Relaxed point defects in K2Pd2Sb (R-3m)

Each is one defect in a periodic cell, named by the atoms that it adds and removes. Nearby atoms may have rearranged, and its site needn't be the most stable one. Unless it was free, the lattice is the bulk crystal's, which may come from another functional.

One K vacancy (K19Pd20Sb10, net moment 0.1 μB), relaxed in r2SCAN:
49
Lattice="-11.502 3.9844 0 -2.3004 6.6407 -10.3239 -25.3043 -1.3281 -10.3239" pbc="T T T"
Sb -27.607 5.314 -20.611
K -36.813 7.973 -17.896
K -32.167 8.033 -17.946
K -18.409 7.978 -13.069
K -20.733 3.949 -13.043
K -16.074 3.912 -13.04
K -34.512 3.983 -13.02
K -29.882 3.986 -13.041
K -25.325 3.998 -13.015
K -23.047 7.981 -13.013
Pd -29.903 1.323 -10.77
Pd -25.309 1.322 -10.754
Pd -20.711 1.332 -10.778
Pd -22.998 5.314 -10.766
Pd -18.412 5.312 -10.829
Pd -13.789 5.311 -10.76
Pd -9.214 5.312 -10.769
Pd -16.1 9.31 -10.786
Pd -11.504 9.295 -10.718
Pd -27.603 5.311 -10.599
Sb -18.4 2.656 -10.363
Sb -20.703 6.639 -10.352
Sb -16.103 6.648 -10.403
Sb -6.905 6.638 -10.353
Sb -32.212 2.655 -10.317
Sb -27.606 2.662 -10.31
Sb -23 2.654 -10.317
Sb -13.806 2.651 -10.302
Sb -11.502 6.638 -10.264
Pd -27.611 0.005 -9.867
Pd -23.005 0.006 -9.866
Pd -29.93 3.976 -9.921
Pd -25.281 3.971 -9.895
Pd -20.693 3.983 -9.892
Pd -16.109 4.016 -9.933
Pd -11.504 3.974 -9.86
Pd -18.402 7.963 -9.929
Pd -13.813 7.965 -9.877
Pd -9.194 7.966 -9.867
K -18.367 5.246 -7.664
K -20.615 1.335 -7.626
K -25.33 1.4 -7.606
K -13.869 5.241 -7.617
K -23.06 5.303 -7.615
K -9.183 5.293 -7.608
K -4.616 5.298 -7.624
K -11.444 1.337 -2.693
K -6.93 1.365 -2.689
K -2.275 1.367 -2.694

One Pd vacancy (K20Pd19Sb10), relaxed in r2SCAN:
49
Lattice="-11.502 3.9844 0 -2.3004 6.6407 -10.3239 -25.3043 -1.3281 -10.3239" pbc="T T T"
K -36.809 7.982 -18.046
K -32.221 7.978 -18.005
K -34.514 3.993 -13.151
K -29.895 3.971 -13.113
K -25.29 3.984 -13.086
K -20.658 3.973 -13.083
K -16.081 3.969 -13.091
K -23.047 7.932 -13.055
K -18.416 7.969 -13.13
Pd -20.684 1.327 -10.866
Pd -16.095 9.295 -10.89
Pd -29.901 1.334 -10.817
Pd -25.304 1.336 -10.797
Pd -23.01 5.313 -10.799
Pd -18.4 5.312 -10.818
Pd -13.794 5.309 -10.794
Pd -9.199 5.306 -10.847
Sb -22.994 2.648 -10.477
Sb -32.209 2.654 -10.491
Sb -16.1 6.636 -10.484
Sb -20.698 6.636 -10.402
Sb -11.493 6.638 -10.4
Sb -6.894 6.64 -10.426
Sb -18.412 2.664 -10.281
Sb -27.598 2.635 -10.242
Sb -13.785 2.668 -10.214
Pd -22.99 -0.01 -10.008
Pd -29.873 4 -10.024
Pd -25.332 4.004 -9.999
Pd -16.101 3.952 -10.016
Pd -18.389 7.973 -9.974
Pd -13.801 7.972 -9.975
Pd -9.197 7.97 -9.981
Pd -27.606 -0.025 -9.934
Pd -20.714 3.979 -9.936
Pd -11.483 3.987 -9.9
K -16.114 1.323 -7.859
K -25.278 1.325 -7.666
K -20.696 1.301 -7.712
K -22.997 5.271 -7.665
K -18.378 5.304 -7.685
K -13.821 5.323 -7.659
K -9.192 5.307 -7.696
K -4.591 5.313 -7.718
K -11.488 1.321 -2.805
K -6.901 1.311 -2.809
K -2.295 1.396 -2.754
Pd -9.202 2.644 -0.568
Sb -11.499 3.987 -0.094
